Relaxed structures: P-6m2 NbN(10-10) on Pnma YAlO3(100)

9 cells of NbN(10-10) on 2 of YAlO3(100), with [1-219] along [01-1]; the film is strained by +1.7% and −1.9% in the plane and +0.0% along its normal. The learned potential PET-MAD placed the film on the substrate, for up to three pairs of terminations. DFT then relaxed up to 6 Å on each side of the interface, with the rest of the substrate held and the rest of the film rigid, and the same atoms of each slab alone.

The strained slab of P-6m2 NbN(10-10) alone (45 N and 45 Nb atoms), relaxed in r2SCAN+rVV10:
90
Lattice="5.168 7.3587 0 -5.168 7.3587 0 0 0 24" pbc="T T F"
N 0.124 0.433 6.597
N -1.598 2.886 6.597
N 0.699 4.522 6.597
N -3.321 5.339 6.597
N 2.996 6.157 6.597
N -1.024 6.974 6.597
N 1.273 8.61 6.597
N -2.747 9.427 6.597
N -0.45 11.063 6.597
Nb 0.411 2.478 7.191
Nb 2.708 4.113 7.191
Nb -1.311 4.931 7.191
Nb 0.986 6.566 7.191
Nb -3.034 7.384 7.191
Nb 3.283 8.201 7.191
Nb -0.737 9.019 7.191
Nb 1.56 10.654 7.191
Nb -0.163 13.107 7.191
N -0.737 1.66 8.952
N 1.56 3.295 8.952
N -2.459 4.113 8.952
N -0.163 5.748 8.952
N -4.182 6.566 8.952
N 2.134 7.383 8.952
N -1.885 8.201 8.952
N 0.412 9.836 8.952
N -1.311 12.289 8.952
Nb -0.45 3.704 9.79
Nb 1.847 5.339 9.79
Nb -2.172 6.157 9.79
Nb 4.144 6.974 9.79
Nb 0.125 7.792 9.79
Nb -3.895 8.61 9.79
Nb 2.421 9.427 9.79
Nb -1.598 10.245 9.79
Nb 0.699 11.88 9.79
N 0.125 0.433 11.503
N -1.598 2.886 11.503
N 0.699 4.522 11.503
N -3.321 5.339 11.503
N 2.996 6.157 11.503
N -1.024 6.975 11.503
N 1.273 8.61 11.503
N -2.746 9.428 11.503
N -0.45 11.063 11.503
Nb 0.41 2.478 12.35
Nb 2.707 4.113 12.35
Nb -1.312 4.931 12.35
Nb 0.984 6.566 12.35
Nb -3.035 7.384 12.35
Nb 3.281 8.201 12.35
Nb -0.738 9.019 12.35
Nb 1.559 10.654 12.35
Nb -0.164 13.107 12.35
N -0.741 1.659 14.059
N 1.556 3.295 14.059
N -2.463 4.112 14.059
N -0.167 5.747 14.059
N -4.186 6.565 14.059
N 2.13 7.383 14.059
N -1.889 8.2 14.059
N 0.408 9.836 14.059
N -1.315 12.289 14.059
Nb -0.452 3.704 14.913
Nb 1.845 5.34 14.913
Nb -2.174 6.157 14.913
Nb 4.142 6.975 14.913
Nb 0.123 7.793 14.913
Nb -3.897 8.61 14.913
Nb 2.42 9.428 14.913
Nb -1.6 10.245 14.913
Nb 0.697 11.881 14.913
N 0.123 0.436 16.608
N -1.599 2.889 16.608
N 0.697 4.525 16.608
N -3.322 5.342 16.608
N 2.994 6.16 16.608
N -1.025 6.978 16.608
N 1.272 8.613 16.608
N -2.748 9.431 16.608
N -0.451 11.066 16.608
Nb 0.414 2.483 17.438
Nb 2.711 4.119 17.438
Nb -1.309 4.936 17.438
Nb 0.988 6.572 17.438
Nb -3.031 7.389 17.438
Nb 3.285 8.207 17.438
Nb -0.734 9.025 17.438
Nb 1.563 10.66 17.438
Nb -0.16 13.113 17.438
